Relaxed point defects in ZrSnO3 (R-3)

Each is one defect in a periodic cell, named by the atoms that it adds and removes. Nearby atoms may have rearranged, and its site needn't be the most stable one. Unless it was free, the lattice is the bulk crystal's, which may come from another functional.

One interstitial B atom (BO36Sn12Zr12, charge +1), loosely relaxed in r2SCAN+rVV10:
61
Lattice="-2.7123 -7.8297 6.7608 -8.1369 1.5659 6.7608 -8.1369 -1.5659 -6.7608" pbc="T T T"
O -9.972 -1.432 -4.564
Zr -8.196 -1.483 -3.42
O -9.114 -3.05 -2.263
O -11.798 -1.467 -2.324
O -6.432 -1.453 -2.271
Sn -11.001 -3.118 -1.238
Sn -5.413 -2.976 -1.102
Sn -2.855 -1.219 1
Sn -10.883 -6.172 1.166
Sn -8.201 -1.54 1.175
Sn -13.631 -1.608 1.268
O -4.617 -1.464 2.107
O -9.968 -7.847 2.222
O -7.271 -6.269 2.239
O -4.422 -4.684 2.164
O -7.191 -3.168 2.209
O -12.718 -6.157 2.305
O -9.917 -4.593 2.275
O -15.182 -4.309 2.254
O -10.007 -1.542 2.338
O -12.676 0.002 2.328
O -7.275 -0.014 2.346
O -12.613 -3.115 2.401
O -15.468 -1.564 2.422
Zr -5.356 -3.13 3.191
Zr -8.179 -7.813 3.332
Zr -13.651 -7.736 3.314
Zr -2.644 -4.819 3.267
Zr -8.102 -4.694 3.329
Zr -10.912 -0.011 3.447
Zr -5.455 0.017 3.385
Zr -13.482 -4.63 3.495
Zr -10.794 -3.105 3.455
Zr -16.231 -3.029 3.732
O -3.444 -3.075 4.118
O -11.866 -7.837 4.424
O -14.509 -6.194 4.421
O -9.041 -6.239 4.38
O -6.267 -4.631 4.385
O -6.424 -7.851 4.515
O -3.549 -6.221 4.477
O -17.187 -4.691 4.526
O -8.985 -3.178 4.509
O -6.147 -1.641 4.45
O -11.737 -4.631 4.553
O -11.703 -1.568 4.587
O -9.126 0.008 4.578
O -14.47 -3.133 4.692
Sn -5.457 -6.214 5.533
Sn -16.292 -6.312 5.617
Sn -10.856 -6.326 5.592
Sn -8.013 -1.612 5.585
Sn -8.484 -5.191 7.56
Sn -13.531 -4.783 7.907
B -8.205 -2.999 8.343
O -9.308 -2.209 8.784
O -10.145 -4.888 8.949
O -7.26 -6.337 8.981
O -12.7 -6.33 9.116
Zr -10.917 -6.338 10.22
O -9.1 -6.321 11.259

One interstitial B atom (BO36Sn12Zr12, charge -1), loosely relaxed in r2SCAN+rVV10:
61
Lattice="-2.7123 -7.8297 6.7608 -8.1369 1.5659 6.7608 -8.1369 -1.5659 -6.7608" pbc="T T T"
O -9.827 -1.463 -4.514
Zr -8.127 -1.577 -3.356
O -8.982 -3.164 -2.299
O -11.626 -1.507 -2.305
O -6.357 -1.561 -2.179
Sn -10.814 -3.142 -1.187
Sn -5.932 -3.259 -0.773
Sn -13.613 -1.557 1.118
Sn -2.841 -1.62 1.072
Sn -10.784 -6.365 1.155
Sn -7.987 -1.571 1.201
O -9.969 -1.582 2.139
O -12.656 -6.215 2.224
O -9.814 -4.739 2.207
O -1.827 -3.194 2.22
O -12.657 -3.141 2.231
O -9.85 -7.91 2.305
O -15.333 -4.681 2.255
O -4.511 -4.682 2.336
O -15.414 -1.564 2.263
O -4.606 -1.63 2.255
O -12.641 0.004 2.282
O -7.246 -6.294 2.366
O -7.151 -0.016 2.413
O -7.219 -3.133 2.471
Zr -10.793 -3.224 3.123
Zr -10.778 0.033 3.18
Zr -13.498 -7.81 3.28
Zr -16.293 -3.147 3.295
Zr -13.558 -4.669 3.398
Zr -2.715 -4.746 3.355
Zr -8.115 -7.911 3.484
Zr -8.081 -4.735 3.498
Zr -5.337 -0.047 3.488
Zr -5.409 -3.12 3.553
O -17.177 -4.671 4.433
O -11.739 -4.642 4.379
O -11.488 -1.59 4.431
O -6.282 -7.935 4.457
O -11.735 -7.834 4.461
O -14.361 -6.257 4.47
O -3.53 -6.3 4.524
O -9.212 -3.277 4.469
O -14.538 -3.203 4.469
O -3.541 -3.223 4.511
O -9.16 0.038 4.493
O -8.975 -6.311 4.551
O -6.321 -4.718 4.582
O -5.875 -1.552 4.658
Sn -5.372 -6.373 5.623
Sn -16.199 -6.209 5.568
Sn -10.882 -6.23 5.573
B -11.5 -1.654 5.787
Sn -8.893 -1.689 5.905
Sn -8.129 -4.747 7.946
Sn -13.577 -4.634 7.963
O -12.544 -6.28 8.998
O -7.171 -6.316 9.033
O -9.971 -4.757 9.065
Zr -10.775 -6.323 10.252
O -8.99 -6.284 11.287

One interstitial B atom (BO36Sn12Zr12, charge -3), loosely relaxed in r2SCAN+rVV10:
61
Lattice="-2.7123 -7.8297 6.7608 -8.1369 1.5659 6.7608 -8.1369 -1.5659 -6.7608" pbc="T T T"
O -9.929 -1.504 -4.35
Zr -8.146 -1.535 -3.187
O -6.277 -1.482 -2.31
O -8.968 -3.164 -2.146
O -11.695 -1.484 -2.088
Sn -5.26 -3.037 -1.251
Sn -10.858 -3.194 -1.1
Sn -13.726 -1.507 1.097
Sn -10.897 -6.308 1.172
Sn -2.688 -1.457 1.225
Sn -7.959 -1.448 1.152
O -7.792 -6.19 2.039
O -12.724 -3.156 2.138
O -9.932 -1.433 2.082
O -12.678 0.097 2.102
O -10.053 -4.624 2.161
O -4.32 -4.552 2.183
O -10.073 -7.906 2.288
O -7.181 -3.082 2.295
O -15.459 -1.535 2.314
O -4.515 -1.493 2.304
O -12.647 -6.226 2.402
O -15.324 -4.649 2.362
O -1.748 -3.076 2.358
O -7.154 -0.033 2.513
Zr -10.863 -2.962 3.059
Zr -8.187 -7.752 3.169
Zr -10.801 0.18 3.168
Zr -8.184 -4.677 3.263
Zr -2.673 -4.685 3.362
Zr -13.554 -4.633 3.386
Zr -16.252 -3.099 3.428
Zr -5.389 -3.103 3.377
Zr -13.481 -7.791 3.58
Zr -5.363 -0.031 3.608
O -6.363 -7.7 4.196
O -11.693 -1.436 4.242
O -6.341 -4.722 4.311
O -9.249 -3.212 4.298
O -8.877 -6.228 4.468
O -3.567 -6.191 4.476
O -17.154 -4.616 4.542
O -11.818 -4.279 4.54
O -3.568 -3.202 4.505
O -14.431 -3.077 4.491
O -9.312 0.367 4.466
O -14.357 -6.158 4.586
O -5.879 -1.641 4.627
O -11.791 -7.983 4.652
Sn -5.476 -6.277 5.46
Sn -16.228 -6.166 5.677
B -11.413 -4.452 5.888
Sn -10.046 -6.294 6.24
Sn -9.673 -2.927 6.348
Sn -13.109 -4.608 7.552
Sn -8.023 -4.832 8.012
O -12.378 -6.263 8.834
O -9.87 -4.666 9.07
O -7.123 -6.306 9.205
Zr -10.8 -6.27 10.259
O -9.009 -6.243 11.34

One interstitial B atom (BO36Sn12Zr12, charge -2, atomic moments summing to 0.6 μB), loosely relaxed in r2SCAN+rVV10:
61
Lattice="-2.7123 -7.8297 6.7608 -8.1369 1.5659 6.7608 -8.1369 -1.5659 -6.7608" pbc="T T T"
O -9.927 -1.474 -4.351
Zr -8.109 -1.527 -3.281
O -6.274 -1.475 -2.364
O -8.944 -3.119 -2.195
O -11.652 -1.436 -2.081
Sn -5.309 -3.04 -1.292
Sn -10.803 -3.15 -1.091
Sn -10.893 -6.283 1.135
Sn -13.701 -1.501 1.052
Sn -7.944 -1.479 1.217
Sn -2.715 -1.45 1.244
O -7.622 -6.161 2.069
O -12.704 -3.156 2.1
O -9.926 -1.45 2.119
O -12.641 0.076 2.091
O -10.02 -7.898 2.208
O -10.006 -4.641 2.162
O -4.346 -4.574 2.234
O -15.373 -4.67 2.307
O -15.471 -1.531 2.258
O -4.518 -1.49 2.345
O -12.642 -6.216 2.364
O -7.17 -3.073 2.375
O -1.792 -3.084 2.358
O -7.132 -0.012 2.527
Zr -8.142 -7.755 3.118
Zr -10.855 -2.993 3.053
Zr -10.793 0.151 3.217
Zr -8.165 -4.68 3.314
Zr -13.585 -4.625 3.306
Zr -2.682 -4.681 3.432
Zr -16.279 -3.083 3.389
Zr -5.389 -3.089 3.463
Zr -13.464 -7.755 3.569
Zr -5.345 -0.007 3.631
O -6.367 -7.731 4.226
O -9.288 -3.265 4.348
O -11.687 -1.475 4.262
O -8.907 -6.275 4.427
O -6.344 -4.711 4.392
O -14.454 -3.076 4.424
O -3.571 -6.2 4.518
O -17.143 -4.599 4.54
O -11.89 -4.304 4.527
O -3.553 -3.179 4.55
O -9.297 0.345 4.497
O -11.671 -7.869 4.619
O -14.337 -6.135 4.565
O -5.853 -1.599 4.679
Sn -5.486 -6.308 5.499
Sn -16.197 -6.148 5.668
B -11.449 -4.495 5.833
Sn -10.269 -6.569 6.024
Sn -9.773 -2.877 6.361
Sn -13.088 -4.596 7.643
Sn -8.105 -4.846 8.019
O -12.406 -6.244 8.864
O -9.923 -4.665 9.091
O -7.111 -6.27 9.215
Zr -10.798 -6.276 10.295
O -8.997 -6.212 11.356

One interstitial B atom (BO36Sn12Zr12, atomic moments summing to 0.5 μB), loosely relaxed in r2SCAN+rVV10:
61
Lattice="-2.7123 -7.8297 6.7608 -8.1369 1.5659 6.7608 -8.1369 -1.5659 -6.7608" pbc="T T T"
O -9.969 -1.373 -4.589
Zr -8.215 -1.487 -3.488
O -9.111 -3.057 -2.311
O -11.794 -1.476 -2.313
O -6.433 -1.446 -2.302
Sn -10.976 -3.129 -1.256
Sn -5.418 -2.938 -1.101
Sn -2.933 -1.198 0.911
Sn -10.905 -6.155 1.162
Sn -8.189 -1.523 1.181
Sn -13.604 -1.628 1.265
O -4.71 -1.46 2.146
O -9.967 -7.842 2.183
O -7.294 -6.255 2.198
O -4.437 -4.696 2.174
O -7.208 -3.16 2.204
O -12.702 -6.148 2.34
O -9.933 -4.579 2.275
O -15.115 -4.332 2.261
O -10.006 -1.534 2.332
O -12.668 0.002 2.306
O -12.608 -3.121 2.422
O -15.442 -1.572 2.397
O -7.284 -0.007 2.363
Zr -2.642 -4.806 3.243
Zr -5.363 -3.129 3.205
Zr -13.643 -7.752 3.315
Zr -8.182 -7.812 3.305
Zr -8.101 -4.689 3.324
Zr -10.908 0.009 3.441
Zr -5.469 -0.004 3.413
Zr -13.464 -4.639 3.549
Zr -10.788 -3.089 3.458
Zr -16.22 -3.036 3.702
O -3.468 -3.091 4.145
O -11.848 -7.856 4.422
O -6.417 -7.804 4.441
O -9.049 -6.247 4.362
O -6.308 -4.629 4.37
O -14.502 -6.194 4.454
O -3.526 -6.208 4.474
O -17.189 -4.673 4.546
O -8.991 -3.176 4.516
O -6.173 -1.647 4.485
O -11.71 -4.619 4.584
O -11.714 -1.545 4.578
O -9.134 0.009 4.58
O -14.472 -3.125 4.696
Sn -16.301 -6.297 5.633
Sn -10.833 -6.348 5.592
Sn -5.474 -6.208 5.594
Sn -8.051 -1.611 5.617
Sn -8.457 -5.242 7.574
Sn -13.532 -4.779 7.903
B -8.133 -3.077 8.364
O -9.241 -2.312 8.797
O -10.146 -4.9 8.945
O -7.275 -6.327 9.026
O -12.685 -6.329 9.101
Zr -10.915 -6.322 10.242
O -9.109 -6.311 11.29

One interstitial B atom (BO36Sn12Zr12, charge +2, atomic moments summing to 0.5 μB), loosely relaxed in r2SCAN+rVV10:
61
Lattice="-2.7123 -7.8297 6.7608 -8.1369 1.5659 6.7608 -8.1369 -1.5659 -6.7608" pbc="T T T"
O -9.864 -1.566 -4.52
Zr -8.128 -1.619 -3.495
O -6.067 -1.855 -2.364
O -8.917 -3.144 -2.327
O -11.718 -1.567 -2.3
Sn -10.764 -3.139 -1.191
Sn -6.12 -3.562 -0.604
Sn -13.661 -1.779 1.01
Sn -2.749 -1.625 1.122
Sn -8.144 -1.504 1.114
Sn -10.877 -6.237 1.16
O -9.876 -7.897 2.237
O -7.313 -6.15 2.211
O -15.396 -1.646 2.206
O -10.051 -1.543 2.248
O -12.676 -6.273 2.306
O -15.326 -4.701 2.254
O -4.522 -4.673 2.329
O -9.956 -4.61 2.301
O -12.714 -3.213 2.254
O -1.826 -3.192 2.274
O -7.237 -3.099 2.314
O -4.576 -1.595 2.258
O -7.165 0.058 2.273
O -12.803 -0.208 2.499
Zr -8.13 -7.597 3.269
Zr -16.302 -3.2 3.316
Zr -10.925 -3.126 3.313
Zr -10.656 0.103 3.319
Zr -13.519 -7.862 3.376
Zr -13.597 -4.753 3.438
Zr -2.729 -4.705 3.419
Zr -8.162 -4.536 3.428
Zr -5.419 -3.123 3.415
Zr -5.373 -0.013 3.368
B -13.068 -0.759 3.795
O -6.351 -7.842 4.345
O -12.028 -1.447 4.34
O -11.672 -7.929 4.428
O -14.374 -6.337 4.525
O -8.994 -6.255 4.461
O -3.573 -6.307 4.462
O -17.209 -4.699 4.475
O -11.786 -4.62 4.479
O -6.395 -4.643 4.495
O -3.64 -3.172 4.502
O -9.168 -3.077 4.487
O -6.267 -1.552 4.5
O -9.039 0.061 4.463
O -14.613 -3.323 4.553
Sn -16.247 -6.266 5.603
Sn -10.885 -6.265 5.579
Sn -5.426 -6.286 5.566
Sn -8.112 -1.546 5.586
Sn -8.097 -4.73 7.914
Sn -13.489 -4.618 7.878
O -12.586 -6.295 8.948
O -7.158 -6.326 9.037
O -9.977 -4.667 9.005
Zr -10.715 -6.211 10.103
O -9.018 -6.304 11.242
